Relaxed structures: amorphous SiO2/HfO2 with an oxide layer of 75% Tb and 25% Sr

Each slab has the added oxide between SiO2 below and HfO2 above. Learned potentials melted, quenched and relaxed it. DFT then relaxed only its middle, for up to 12 steps.

A slab (Hf24O107Si24Sr2Tb6), relaxed in r2SCAN:
163
Lattice="10.5 0 0 0 10.5 0 0 0 29" pbc="T T F"
O 7.487 4.775 5.101
O 4.785 4.361 5.211
O 6.222 2.207 5.373
O 9.976 4.324 5.535
O 2.153 3.563 5.571
O 9.567 6.902 5.566
Si 6.265 3.812 5.66
O 1.538 8.068 5.787
O 0.274 1.742 5.86
Si 8.825 5.439 5.864
O 6.051 10.086 5.934
O 8.296 1.01 6.027
O 9.984 9.557 5.955
Si 0.625 3.317 6.105
Si 3.409 4.463 6.093
O 2.889 5.972 6.115
O 4.306 8.141 6.191
Si 10.488 8.053 6.304
Si 9.77 0.587 6.448
Si 6.728 1.001 6.357
Si 2.859 7.511 6.555
Si 5.507 8.925 6.937
O 6.395 3.799 7.28
O 8.242 5.737 7.351
O 6.797 7.999 7.375
O 3.838 4.085 7.628
O 0.604 3.731 7.659
O 6.477 1.127 7.985
O 0.049 7.833 7.956
O 9.853 0.628 8.055
O 2.609 7.785 8.139
Si 7.15 6.618 8.168
Si 5.287 4.387 8.29
O 4.895 9.647 8.255
O 5.663 5.964 8.356
Si 1.306 8.37 8.885
Si 5.922 0.099 9.117
O 1.362 9.982 9.107
Si 0.32 3.707 9.24
Si 0.178 0.594 9.44
O 9.28 4.196 9.616
O 8.037 6.752 9.572
O 5.174 3.664 9.747
O 0.585 2.176 9.774
O 7.093 9.772 9.793
O 1.232 4.855 9.935
O 5.087 1.002 10.155
O 1.058 7.633 10.286
Si 8.673 5.456 10.456
O 9.861 0.059 10.702
Si 5.098 2.443 10.855
Tb 8.506 8.764 10.94
Si 1.049 6.133 10.953
O 7.366 5.057 11.274
O 9.892 6.105 11.337
O 3.819 2.433 11.848
O 6.435 2.651 11.768
O 2.19 6.097 12.028
O 6.978 8.067 12.249
Si 6.969 4.025 12.475
Sr 9.828 1.465 12.732
Si 3.231 1.664 13.2
O 8.353 3.683 13.223
O 3.631 0.057 13.317
O 1.634 1.805 13.258
O 8.71 9.644 13.303
O 5.803 4.645 13.438
Tb 3.782 5.961 13.467
Si 7.248 8.891 13.591
O 6.033 9.899 14.002
O 4.33 7.97 14.3
Si 4.458 9.637 14.385
O 3.874 2.415 14.513
O 2.214 5.244 14.639
O 7.544 7.894 14.866
O 9.704 2.12 15.148
O 0.45 7.225 15.215
Tb 8.844 4.272 15.273
Tb 9.571 8.854 15.439
Tb 5.498 3.516 15.511
Sr 1.609 2.385 15.661
Si 1.325 5.995 15.713
O 4.108 10.018 15.925
O 7.439 2.597 15.976
O 4.4 5.404 15.977
Tb 5.813 7.171 16.015
O 7.903 10.489 16.002
Si 8.582 1.452 16.099
O 0.3 4.752 16.138
O 0.387 10.424 16.081
O 7.168 5.299 16.177
O 1.979 6.255 17.256
O 2.278 1.117 17.732
O 9.099 1.241 17.684
O 5.879 8.795 17.724
O 5.42 3.655 17.794
O 9.226 9.058 17.838
O 5.673 0.918 17.858
O 2.154 3.804 17.913
O 9.132 3.831 17.904
O 9.162 6.319 17.904
O 2.163 9.072 17.91
Hf 3.9 10.341 17.934
Hf 3.853 5.085 18.005
Hf 0.536 10.363 18.021
O 5.675 6.221 18.07
Hf 7.373 10.311 18.112
Hf 0.34 5.061 18.225
Hf 7.461 5.169 18.247
Hf 2.226 2.436 19.413
Hf 5.621 2.386 19.383
Hf 9.143 2.467 19.416
O 3.715 6.578 19.399
Hf 5.663 7.707 19.45
Hf 9.205 7.743 19.403
Hf 2.142 7.813 19.432
O 0.407 1.374 19.466
O 3.907 1.292 19.597
O 7.45 1.296 19.58
O 0.522 6.599 19.555
O 7.46 6.618 19.713
O 7.351 3.833 19.823
O 3.914 3.864 19.843
O 4.009 9.112 19.763
O 7.41 9.118 19.823
O 0.375 3.866 19.875
O 0.397 9.129 19.859
O 2.163 2.731 21.519
O 5.666 2.728 21.517
O 9.161 2.73 21.516
O 2.168 7.981 21.523
O 5.661 7.979 21.517
O 9.162 7.979 21.52
O 2.163 0.008 21.715
O 5.661 0.007 21.716
O 9.163 0.005 21.714
O 2.164 5.259 21.714
O 5.664 5.256 21.711
O 9.164 5.258 21.714
Hf 0.413 4.146 22.001
Hf 3.913 4.144 22
Hf 7.412 4.144 22
Hf 0.413 9.395 22.004
Hf 3.912 9.393 22.005
Hf 7.411 9.394 22.002
Hf 2.163 1.481 23.104
Hf 5.663 1.481 23.104
Hf 9.162 1.482 23.101
Hf 2.165 6.73 23.106
Hf 5.664 6.731 23.102
Hf 9.164 6.731 23.105
O 0.412 0.336 23.529
O 3.911 0.335 23.53
O 7.413 0.336 23.526
O 0.41 2.778 23.475
O 3.914 2.776 23.476
O 7.413 2.778 23.478
O 0.414 5.585 23.528
O 3.915 5.583 23.526
O 7.414 5.585 23.526
O 0.412 8.027 23.479
O 3.916 8.026 23.482
O 7.41 8.027 23.476

A slab (Hf24O107Si24Sr2Tb6), relaxed in r2SCAN:
163
Lattice="10.5 0 0 0 10.5 0 0 0 29" pbc="T T F"
O 8.751 1.072 5.134
O 0.899 1.515 5.251
O 9.747 3.645 5.342
O 7.981 8.925 5.412
O 6.188 0.344 5.612
O 9.071 6.394 5.618
O 3.649 1.097 5.666
Si 9.928 2.061 5.722
Si 7.746 10.481 5.851
O 7.373 4.471 5.991
Si 8.949 4.845 6.123
Si 2.13 1.106 6.249
Si 8.864 7.868 6.293
O 10.311 8.581 6.372
Si 5.07 1.144 6.464
O 5.533 2.681 6.631
O 1.906 10.106 6.826
Si 6.373 3.944 7.141
O 9.815 1.931 7.351
O 2.064 2.247 7.383
O 8.029 0.079 7.457
O 5.334 5.141 7.482
Si 0.784 9.171 7.509
O 9.45 4.824 7.68
O 8.181 7.773 7.778
O 4.922 0.519 7.964
O 1.421 7.861 8.195
Si 9.256 0.728 8.29
O 7.304 3.575 8.435
O 10.433 10.126 8.521
O 3.167 4.187 8.631
Si 2.384 2.801 8.846
Si 4.35 5.271 8.75
O 3.718 6.763 8.83
Si 8.454 4.582 8.913
Si 7.889 7.443 9.302
Si 4.318 0.395 9.443
O 7.664 5.853 9.501
O 6.331 8.017 9.499
O 3.903 9.318 9.506
O 3.197 1.58 9.606
Si 0.609 7.394 9.646
O 8.815 1.291 9.729
O 1.1 3.121 9.748
O 0.788 5.777 9.693
Si 4.662 7.902 9.705
O 9.457 7.69 9.878
O 9.31 4.09 10.165
O 5.085 4.783 10.157
Si 0.39 4.386 10.427
O 5.4 0.592 10.608
O 1.409 8.073 10.886
O 4.492 7.426 11.233
Si 8.981 1.214 11.376
O 2.917 4.221 11.608
Si 4.526 4.196 11.579
O 9.561 10.195 11.619
Si 5.813 1.235 12.037
O 7.442 1.438 12.021
O 5.254 2.815 11.964
O 0.491 4.67 12.027
O 9.807 2.325 12.144
Sr 7.923 4.43 12.195
O 6.951 6.77 12.286
Si 5.388 6.856 12.453
Si 1.547 8.021 12.524
Si 1.933 4.923 12.74
O 4.957 5.242 12.746
O 2.164 6.53 12.898
O 10.495 8.118 13.091
Si 9.489 9.436 13.062
O 5.363 0.437 13.334
O 2.35 9.102 13.357
O 7.97 9.117 13.427
O 4.865 7.504 13.812
O 2.201 4.312 14.177
O 8.262 5.113 14.292
O 9.974 10.41 14.28
Sr 0.491 2.248 14.361
Tb 7.469 7.255 14.581
Tb 4.219 9.598 14.809
Tb 7.5 0.238 15.039
Tb 3.761 5.902 15.035
O 2.279 0.524 15.546
Tb 0.897 9.178 15.532
O 8.986 2.17 15.647
O 6.195 9.094 15.558
O 6.128 1.907 15.715
Tb 7.414 3.828 15.736
O 5.903 5.872 15.735
O 2.777 7.674 15.899
O 9.193 7.692 15.909
O 0.748 2.772 17.219
O 7.88 0.183 17.313
O 3.871 5.464 17.336
O 4.184 0.144 17.366
O 0.444 0.197 17.375
O 4.019 2.716 17.355
O 7.833 5.345 17.425
Hf 2.353 1.49 17.459
O 0.672 5.667 17.55
O 0.731 8.133 17.501
Hf 9.438 1.702 17.59
Hf 5.899 6.571 17.64
Hf 5.727 1.62 17.656
O 7.566 2.694 17.738
Hf 9.435 6.929 17.719
Hf 2.403 6.955 17.893
O 7.317 7.872 18.079
O 4.471 7.873 18.153
Hf 4.004 4.115 18.965
Hf 0.684 4.212 18.955
Hf 0.608 9.521 19.031
Hf 4.031 9.573 19.047
Hf 7.792 9.595 18.985
O 9.505 3.091 19.138
Hf 7.696 4.169 19.102
O 2.332 3.049 19.19
O 5.727 3.031 19.219
O 9.448 8.368 19.2
O 2.373 0.399 19.312
O 2.342 8.393 19.336
O 5.922 0.102 19.37
O 5.898 5.565 19.386
O 9.396 0.404 19.469
O 2.428 5.609 19.502
O 9.353 5.594 19.502
O 0.646 4.464 21.138
O 4.138 4.456 21.135
O 7.639 4.458 21.133
O 0.638 9.713 21.133
O 4.139 9.708 21.131
O 7.643 9.707 21.131
O 0.641 1.741 21.324
O 4.14 1.734 21.327
O 7.643 1.734 21.327
O 0.642 6.989 21.327
O 4.141 6.983 21.329
O 7.642 6.984 21.328
Hf 2.389 0.623 21.613
Hf 5.89 0.621 21.614
Hf 9.393 0.621 21.616
Hf 2.391 5.871 21.622
Hf 5.891 5.87 21.618
Hf 9.393 5.872 21.617
Hf 0.642 3.207 22.719
Hf 4.14 3.206 22.718
Hf 7.642 3.205 22.716
Hf 0.642 8.459 22.717
Hf 4.142 8.457 22.715
Hf 7.643 8.457 22.716
O 2.389 2.057 23.142
O 5.891 2.057 23.141
O 9.393 2.058 23.144
O 2.391 4.5 23.098
O 5.889 4.498 23.091
O 9.388 4.499 23.088
O 2.391 7.311 23.145
O 5.892 7.308 23.142
O 9.393 7.308 23.144
O 5.891 9.749 23.087
O 9.389 9.75 23.091
O 2.389 9.752 23.085

A slab (Hf24O107Si24Sr2Tb6), relaxed in r2SCAN:
163
Lattice="10.5 0 0 0 10.5 0 0 0 30" pbc="T T F"
O 8.5 3.417 5.357
O 6.526 1.433 5.875
Si 7.221 2.867 6.277
O 3.839 0.305 6.445
O 5.876 3.805 6.49
Si 9.366 3.855 6.747
Si 5.399 0.698 6.842
O 9.153 5.465 6.899
O 0.466 3.497 6.967
O 6.089 9.77 7.109
O 1.533 9.385 7.296
Si 2.679 0.043 7.593
O 8.234 2.994 7.629
O 3.312 3.668 7.59
O 7.688 7.738 7.687
O 1.906 1.447 7.825
Si 4.943 3.433 7.8
Si 1.785 3.06 7.892
O 5.182 1.82 8.032
Si 8.811 6.591 8.02
O 10.291 7.312 8.212
Si 6.584 8.789 8.277
Si 1.046 8.331 8.475
O 2.461 7.602 8.918
O 5.242 8.067 8.899
O 3.459 9.999 8.939
O 5.672 4.279 8.98
O 8.081 5.749 9.217
O 7.314 9.8 9.326
O 1.367 3.552 9.388
Si 3.756 8.474 9.471
O 0.505 9.265 9.689
Si 6.925 4.809 9.928
O 7.874 3.642 10.561
Si 1.363 3.106 10.92
Si 7.683 9.695 10.898
O 2.427 1.931 11.033
O 3.789 8.55 11.068
O 8.886 8.621 11.101
O 6.193 5.607 11.156
Si 0.011 8.617 11.157
O 10.324 2.641 11.303
O 0.474 7.079 11.567
O 8.044 0.557 11.676
Si 9.006 3.48 11.696
O 1.552 4.55 11.704
O 6.387 9.08 11.652
Si 4.885 8.762 12.236
O 5.82 1.913 12.294
O 9.528 4.926 12.307
O 0.518 9.611 12.339
Si 0.536 5.626 12.352
Tb 3.779 1.368 12.574
Si 5.897 5.887 12.733
Si 7.231 1.414 12.851
O 5.174 7.345 12.949
O 8.21 2.793 12.97
O 4.492 9.893 13.271
O 4.803 4.856 13.386
O 7.225 6.006 13.635
O 2.269 2.414 13.751
O 0.957 5.763 13.919
Si 0.519 9.787 13.949
O 7.219 0.627 14.263
O 0.069 0.824 14.377
Si 0.923 2.222 14.507
Sr 7.132 8.585 14.483
O 2.022 9.717 14.542
O 9.919 8.808 14.633
O 10.24 3.239 14.746
Tb 8.277 4.361 14.752
Si 4.955 4.741 15.024
O 6.191 3.762 15.272
Si 0.664 5.649 15.527
O 9.564 6.095 15.717
O 5.073 6.206 15.688
O 3.628 4.106 15.809
O 3.887 1.542 16.19
O 1.531 1.954 16.16
O 1.345 7.034 16.151
Hf 2.685 10.379 16.308
Sr 6.261 1.617 16.367
O 1.202 4.464 16.48
Hf 9.969 8.079 16.505
Si 2.941 2.839 16.57
O 8.251 3.114 16.674
Tb 9.788 1.71 16.807
Tb 3.45 7.019 16.823
O 8.176 8.967 16.781
O 4.163 9.175 16.791
O 0.851 9.605 16.931
O 2.999 3.018 18.233
O 6.273 0.226 18.501
O 2.681 0.303 18.484
O 3.072 5.644 18.529
O 9.62 0.27 18.569
O 6.038 2.892 18.645
O 6.134 5.519 18.614
O 9.72 5.602 18.567
O 9.963 2.813 18.657
Tb 8.035 4.258 18.723
O 2.731 8.248 18.736
O 6.184 8.231 18.749
O 9.879 8.226 18.654
Tb 1.024 4.438 18.762
Hf 7.935 9.453 18.871
Hf 4.556 9.518 18.967
Hf 4.604 4.359 19.112
Hf 1.005 9.565 19.062
Hf 6.258 1.613 20.184
Hf 2.714 1.701 20.191
Hf 6.307 6.839 20.235
Hf 9.739 6.81 20.202
O 4.477 0.528 20.343
Hf 9.664 1.609 20.258
Hf 2.787 6.902 20.286
O 7.948 0.446 20.39
O 0.988 0.547 20.419
O 1.077 5.86 20.427
O 7.994 5.764 20.483
O 8.025 2.961 20.606
O 1.219 3.057 20.628
O 4.538 5.741 20.612
O 8.062 8.29 20.574
O 4.406 3.043 20.662
O 1.031 8.346 20.692
O 4.482 8.325 20.657
O 2.777 1.902 22.337
O 6.274 1.906 22.34
O 9.78 1.91 22.335
O 2.779 7.154 22.328
O 6.278 7.158 22.332
O 9.778 7.16 22.336
O 2.778 4.428 22.524
O 6.28 4.433 22.527
O 9.777 4.437 22.534
O 2.78 9.681 22.53
O 6.28 9.685 22.525
O 9.78 9.686 22.523
Hf 1.025 3.318 22.819
Hf 4.528 3.313 22.818
Hf 8.029 3.32 22.821
Hf 1.029 8.568 22.814
Hf 4.53 8.567 22.814
Hf 8.03 8.569 22.815
Hf 2.779 0.651 23.921
Hf 6.28 0.651 23.921
Hf 9.78 0.653 23.917
Hf 2.78 5.901 23.912
Hf 6.279 5.904 23.916
Hf 9.779 5.907 23.921
O 1.025 1.945 24.293
O 4.524 1.946 24.297
O 8.031 1.945 24.291
O 1.031 4.756 24.345
O 4.529 4.755 24.338
O 8.027 4.757 24.349
O 1.031 7.197 24.287
O 4.528 7.196 24.286
O 8.028 7.198 24.289
O 1.028 10.003 24.343
O 4.532 10.004 24.342
O 8.03 10.003 24.343

A slab (Hf24O107Si24Sr2Tb6), relaxed in r2SCAN:
163
Lattice="10.5 0 0 0 10.5 0 0 0 29" pbc="T T F"
O 8.848 3.365 5.237
O 1.021 2.878 5.258
O 9.662 0.844 5.388
O 3.728 3.622 5.423
O 1.872 5.429 5.444
O 8.934 8.699 5.385
O 8.555 5.945 5.467
O 5.6 1.878 5.726
O 6.349 4.383 5.719
Si 10.038 2.383 5.777
Si 2.183 3.877 5.853
Si 7.954 4.515 5.984
O 3.03 7.819 6.072
Si 8.817 10.15 6.12
Si 5.149 3.364 6.171
Si 9.135 7.288 6.186
O 4.617 9.996 6.24
O 7.244 10.468 6.236
Si 1.817 6.752 6.399
O 0.26 7.228 6.364
Si 5.798 0.552 6.616
Si 4.233 8.568 6.906
O 5.679 7.827 7.101
O 10.024 2.492 7.405
O 2.139 3.711 7.474
O 8.223 7.359 7.545
O 8.171 4.303 7.599
O 9.385 9.998 7.621
O 4.959 3.397 7.799
O 2.187 6.271 7.911
O 5.723 0.973 8.198
Si 9.48 3.697 8.347
Si 6.803 7.678 8.27
O 0.044 4.913 8.45
O 3.749 8.803 8.42
O 1.15 9.013 8.418
Si 1.66 4.864 8.506
Si 10.202 9.527 8.902
Si 5.197 2.294 8.953
O 6.985 9.102 9.096
Si 2.465 8.859 9.377
O 7.046 6.822 9.671
O 10.329 0.366 9.797
O 3.863 1.894 9.777
O 9.595 2.982 9.829
O 9.411 8.451 9.844
O 6.265 2.964 9.953
O 2.021 4.967 10.095
O 2.365 7.598 10.341
Si 7.819 8.242 10.255
O 2.591 10.149 10.323
Si 10.385 1.739 10.605
Si 2.899 1.138 10.815
O 1.501 1.972 10.925
Si 2.09 6.243 11.155
Si 6.054 3.216 11.542
O 4.535 3.705 11.81
O 7.575 8.419 11.79
O 9.639 1.66 12.013
O 3.354 5.992 12.112
O 0.797 6.487 12.09
O 6.169 1.714 12.187
O 7.177 4.156 12.18
O 3.586 0.902 12.322
Si 3.839 4.669 12.932
Si 5.09 0.938 13.131
Tb 9.028 3.466 13.088
Sr 7 6.519 13.172
Sr 8.46 10.163 13.204
O 9.313 5.635 13.443
Si 10.461 6.79 13.492
O 2.603 3.946 13.673
O 9.94 8.305 13.724
O 5.914 10.216 13.746
O 5.035 5.171 13.889
Tb 2.339 1.494 14.544
O 4.627 1.753 14.459
O 8.347 1.855 14.59
O 0.219 2.973 14.679
O 0.109 0.448 14.872
O 0.863 6.624 14.851
Si 9.804 1.771 15.363
Tb 1.559 4.655 15.548
O 7.202 6.12 15.704
Tb 6.369 0.966 15.796
Tb 0.488 8.892 15.8
Tb 5.422 4.855 15.953
O 7.727 9.706 16.028
O 2.852 2.84 16.085
O 2.423 10.209 16.086
O 3.276 5.894 16.227
O 6.717 3.104 16.472
O 9.623 2.123 16.918
Hf 8.223 6.311 17.339
O 9.6 7.805 17.476
O 9.52 4.709 17.592
O 1.737 8.043 17.629
O 10.178 10.211 17.597
O 4.57 0.997 17.69
Hf 8.092 3.032 17.917
O 4.377 4.461 17.932
O 4.228 8.162 17.887
Hf 8.203 9.552 17.909
O 7.404 1.018 17.952
Hf 3.167 2.741 17.975
Hf 2.908 9.848 18.005
O 1.741 4.242 18.087
Hf 3.063 6.43 18.078
O 7.084 7.72 18.239
O 7.064 4.99 18.343
O 1.932 1.307 18.501
Hf 0.172 0.762 19.226
Hf 0.32 8.014 19.242
Hf 0.17 4.695 19.296
Hf 5.776 1.008 19.367
Hf 5.526 8.21 19.409
Hf 5.578 4.384 19.488
O 1.515 6.332 19.475
O 6.777 9.782 19.537
O 6.83 2.781 19.591
O 9.741 2.758 19.642
O 1.509 9.655 19.566
O 4.262 2.723 19.84
O 4.522 6.295 19.766
O 9.476 6.305 19.793
O 9.419 9.649 19.849
O 4.265 9.868 19.81
O 0.181 1.013 21.468
O 5.433 1.016 21.487
O 0.181 4.508 21.471
O 5.431 4.515 21.486
O 0.181 8.014 21.469
O 5.434 8.01 21.485
O 2.905 1.012 21.674
O 8.152 1.009 21.671
O 2.907 4.509 21.677
O 8.152 4.511 21.665
O 2.908 8.014 21.676
O 8.153 8.009 21.661
Hf 9.27 2.761 21.949
Hf 9.272 6.26 21.949
Hf 9.27 9.76 21.948
Hf 4.023 2.76 21.972
Hf 4.024 6.262 21.97
Hf 4.022 9.763 21.969
Hf 1.429 1.01 23.057
Hf 6.688 1.008 23.069
Hf 1.433 4.507 23.059
Hf 6.689 4.51 23.066
Hf 1.432 8.011 23.057
Hf 6.69 8.007 23.064
O 0.138 2.76 23.424
O 5.394 2.764 23.446
O 0.139 6.261 23.424
O 5.393 6.262 23.445
O 0.137 9.766 23.423
O 5.393 9.763 23.441
O 2.58 2.758 23.494
O 7.837 2.761 23.482
O 2.579 6.26 23.486
O 7.837 6.26 23.48
O 2.578 9.761 23.49
O 7.836 9.754 23.482

A slab (Hf24O107Si24Sr2Tb6), relaxed in r2SCAN:
163
Lattice="10.5 0 0 0 10.5 0 0 0 29" pbc="T T F"
O 0.058 4.29 5.07
O 0.013 8.662 5.062
O 8.322 10.027 5.14
O 9.067 2.102 5.178
O 1.52 6.485 5.312
O 8.272 7.332 5.335
O 2.605 4.09 5.435
O 2.578 8.879 5.401
O 6.614 1.457 5.459
O 8.034 4.657 5.532
Si 9.26 3.594 5.739
Si 9.034 8.709 5.711
Si 8.101 0.973 5.814
Si 1.323 4.971 5.809
Si 1.286 8.006 5.79
O 4.821 10.1 5.825
O 4.25 2.17 5.919
O 4.728 7.453 5.956
Si 5.319 1.043 6.315
Si 3.852 3.66 6.347
O 4.949 4.838 6.257
Si 8.076 6.075 6.339
Si 3.943 8.838 6.252
Si 5.199 6.271 6.962
O 6.773 6.34 7.223
O 9.126 8.83 7.336
O 8.233 0.871 7.437
O 9.481 3.463 7.356
O 1.112 4.947 7.437
O 9.29 6.03 7.42
O 1.049 8.034 7.402
O 3.565 8.89 7.831
O 5.707 0.946 7.905
O 3.523 3.583 7.907
Si 10.117 4.784 8.06
Si 10.39 8.672 8.338
O 4.507 6.543 8.409
O 0.381 10.216 8.562
Si 7.152 0.854 8.656
O 1.491 1.993 8.684
Si 2.756 2.949 9.142
Si 3.814 7.867 9.063
O 7.226 9.984 9.522
Si 0.71 0.877 9.556
O 10.193 4.564 9.628
O 7.446 2.023 9.726
O 10.174 7.973 9.717
O 5.036 8.549 9.924
O 3.694 1.919 9.994
O 2.794 7.467 10.199
O 9.964 1.512 10.316
O 2.489 4.084 10.301
Si 6.51 8.878 10.409
O 7.393 7.536 10.493
O 1.735 0.327 10.777
Si 8.522 1.91 10.965
Si 9.862 4.51 11.2
Si 3.006 1.233 11.28
O 8.727 3.427 11.53
O 9.377 5.969 11.593
Sr 0.968 8.205 11.553
Si 8.249 7.077 11.814
Si 2.262 3.962 11.927
Sr 4.58 6.553 11.877
O 4.185 0.434 11.953
O 6.169 9.258 12.021
O 8.112 0.895 12.092
O 0.683 4.276 12.114
O 2.45 2.357 12.354
O 9.056 8.272 12.507
O 7.047 6.427 12.728
O 3.245 4.827 12.842
Si 4.744 9.713 12.793
O 3.669 8.549 13.005
Tb 7.964 9.842 13.555
O 5.216 10.192 14.259
Hf 6.922 6.288 14.724
O 4.844 6.79 14.69
O 2.343 0.001 14.848
O 10.111 10.279 14.758
O 7.572 0.872 15.018
O 8.788 5.511 15.148
O 1.617 4.514 15.237
O 7.328 8.225 15.168
Tb 1.773 2.286 15.305
O 6.102 4.454 15.328
Tb 3.865 8.685 15.427
Tb 3.833 5 15.46
Si 0.999 9.924 15.552
O 10.097 2.762 15.749
Tb 5.619 1.258 15.892
O 1.356 8.405 16.004
O 3.824 2.656 16.073
Hf 10.294 4.761 16.116
Hf 9.085 1.07 16.201
O 0.785 0.493 16.815
O 7.338 2.473 16.873
O 6.744 6.422 16.913
O 5.496 9.652 16.85
O 8.68 9.664 17.124
Hf 6.95 4.477 17.185
O 3.343 6.476 17.228
Hf 7.072 8.387 17.161
O 0.536 6.06 17.547
O 1.687 2.963 17.564
O 8.948 4.706 17.82
O 3.102 9.239 17.849
O 4.952 4.426 17.865
Hf 1.804 7.644 17.935
O 9.293 1.297 18.285
O 5.076 1.357 18.278
Hf 3.576 2.825 18.28
Hf 0.763 1.531 18.662
O 8.317 7.672 18.672
O 5.339 7.801 18.801
Tb 7.251 1.91 18.923
Hf 4.688 9.745 18.899
Hf 4.318 6.051 19.036
Hf 9.59 6.208 19.088
Hf 9.302 9.536 19.103
O 0.229 7.92 19.244
O 7.065 10.279 19.323
O 2.685 1.363 19.428
O 7.018 4.094 19.462
O 3.092 4.219 19.72
O 0.586 10.355 19.703
O 2.688 6.981 19.789
O 8.542 1.624 20.71
O 0.587 2.247 20.707
O 0.401 5.35 20.802
O 3.733 9.789 20.763
O 8.677 6.395 20.994
O 8.849 9.226 21.049
O 5.26 5.609 21.11
O 6.164 8.983 21.191
Hf 2.053 0.433 21.391
Hf 1.767 3.778 21.355
Hf 6.751 4.091 21.376
Hf 7.193 0.329 21.459
O 6.057 2.169 21.531
Hf 1.659 7.04 21.613
O 1.201 9.008 21.727
O 3.08 2.329 21.883
Hf 7.331 7.512 22.138
Hf 9.751 2.014 22.301
O 8.384 3.509 22.423
O 2.695 5.235 22.362
Hf 9.54 5.322 22.518
Hf 4.539 9.149 22.594
O 7.261 5.585 22.825
O 3.243 7.562 22.82
Hf 9.924 9.293 22.76
O 0.572 0.564 22.912
O 0.347 3.702 22.944
Hf 4.549 5.822 22.925
O 8.573 0.47 22.967
Hf 4.666 1.919 22.964
O 0.123 6.982 23.004
O 3.344 0.211 23.124
O 5.857 0.23 23.084
O 4.997 3.869 23.439
O 5.628 7.535 23.358
O 8.39 8.27 23.531

A slab (Hf24O107Si24Sr2Tb6), relaxed in r2SCAN:
163
Lattice="10.5 0 0 0 10.5 0 0 0 29" pbc="T T F"
O 4.976 3.59 5.167
O 7.311 4.863 5.218
O 5.118 6.359 5.227
O 6.064 8.851 5.279
O 5.819 0.955 5.368
O 8.28 0.032 5.5
O 0.345 1.408 5.545
O 8.697 2.614 5.473
O 3.318 1.573 5.645
Si 5.746 4.946 5.683
Si 4.845 2.131 5.919
O 3.46 8.271 5.882
Si 6.719 10.214 5.904
Si 9.296 1.217 6.049
Si 8.514 4.124 6.031
O 9.864 5.05 5.976
Si 5.002 7.804 5.957
Si 1.825 1.175 6.223
O 1.703 10.051 6.229
O 1.164 7.209 6.434
Si 2.095 8.552 6.709
Si 0.31 5.913 7.008
O 5.679 4.941 7.316
O 5.481 2.404 7.429
O 1.847 2.175 7.511
O 7.958 3.794 7.527
O 6.62 9.999 7.541
O 5.318 7.782 7.557
O 9.252 0.925 7.679
O 1.253 4.799 7.74
Si 6.4 3.652 8
O 9.771 6.56 8.033
O 2.117 8.838 8.307
Si 1.799 3.466 8.49
Si 5.643 9.071 8.49
O 8.858 8.914 8.708
O 4.357 10.012 8.808
Si 8.884 0.045 8.979
O 3.182 3.618 9.215
Si 9.658 7.621 9.255
O 0.681 2.813 9.542
Sr 4.249 1.597 9.671
O 6.238 3.597 9.664
O 7.537 0.521 9.792
O 6.289 8.409 9.83
Si 1.817 9.092 9.833
O 1.927 0.23 10.145
O 9.987 0.507 10.066
O 0.404 8.276 10.057
O 8.907 6.655 10.308
Si 0.76 1.439 10.416
O 2.777 8.262 10.805
Si 6.496 3.703 11.308
Si 7.356 0.666 11.401
Si 6.109 8.557 11.417
O 7.455 4.965 11.64
O 7.074 2.231 11.692
Si 8.187 6.412 11.694
O 6.104 10.168 11.771
O 1.047 1.931 11.907
O 7.33 7.714 12.066
O 4.886 7.79 12.097
O 8.575 0.149 12.278
O 5.207 3.802 12.328
Si 3.342 8.149 12.303
O 9.3 6.441 12.911
O 3.122 9.574 13.052
O 2.595 7.063 13.277
O 0.374 9.974 13.387
Tb 2.21 1.069 13.49
Sr 0.854 5.051 13.616
Si 9.319 10.252 13.644
Si 4.907 3.421 13.934
O 4.213 1.946 14.095
O 8.633 8.849 14.205
Si 9.058 7.271 14.323
Tb 1.686 8.677 14.531
O 1.253 2.776 14.621
O 3.767 4.416 14.605
O 9.146 0.906 14.72
O 9.33 4.077 14.835
O 6.224 3.348 14.887
O 0.027 7.186 15.013
O 7.841 6.676 15.154
O 5.221 8.007 15.329
O 2.079 0.114 15.685
Hf 9.855 2.451 15.664
Tb 3.923 6.41 15.839
Tb 5.598 1.484 16.123
Hf 2.369 3.488 16.072
Hf 6.932 8.403 16.105
O 6.832 10.307 16.062
O 1.751 5.318 16.157
Tb 7.69 4.662 16.282
O 2.255 8.008 16.543
O 5.742 5.537 16.794
O 3.697 2.418 17.098
O 0.773 2.605 17.188
O 8.521 2.647 17.154
Hf 0.395 7.237 17.189
O 9.142 8.485 17.169
O 9.426 5.777 17.326
Hf 2.439 9.935 17.487
O 4.405 9.808 17.707
O 6.57 7.825 18.043
O 3.692 6.1 18.098
O 5.923 2.258 18.191
O 0.776 9.086 18.316
Hf 5.699 5.971 18.706
O 2.327 0.982 18.903
O 7.423 4.872 18.897
O 0.935 6.205 18.886
Hf 9.289 9.342 18.974
O 7.472 10.312 19.039
Hf 0.796 2.241 19.129
Hf 4.108 2.321 19.099
Tb 7.809 2.133 19.197
Hf 5.654 9.365 19.182
O 2.275 3.6 19.295
Hf 9.252 5.611 19.27
O 9.931 0.78 19.649
Hf 2.631 5.495 19.555
O 9.982 3.806 19.805
O 4.696 4.26 19.8
O 9.468 7.556 19.838
O 4.886 0.619 19.934
O 4.943 7.563 19.906
O 3.383 2.31 21.479
O 8.634 2.305 21.479
O 3.386 5.802 21.474
O 8.633 5.807 21.474
O 3.383 9.319 21.471
O 8.632 9.318 21.47
O 0.659 2.308 21.678
O 5.909 2.304 21.668
O 0.656 5.805 21.671
O 5.907 5.801 21.675
O 0.656 9.309 21.668
O 5.906 9.304 21.671
Hf 4.79 0.555 21.96
Hf 10.04 0.558 21.963
Hf 4.791 4.051 21.965
Hf 10.043 4.054 21.966
Hf 4.796 7.553 21.961
Hf 10.044 7.557 21.958
Hf 2.127 2.306 23.065
Hf 7.374 2.302 23.061
Hf 2.128 5.805 23.057
Hf 7.379 5.801 23.06
Hf 2.127 9.309 23.055
Hf 7.379 9.306 23.057
O 3.417 0.558 23.434
O 8.666 0.554 23.435
O 3.418 4.056 23.438
O 8.666 4.056 23.434
O 3.42 7.558 23.427
O 8.671 7.559 23.427
O 0.975 0.555 23.489
O 6.223 0.555 23.486
O 6.226 4.05 23.49
O 0.978 4.059 23.492
O 0.981 7.557 23.48
O 6.232 7.553 23.486
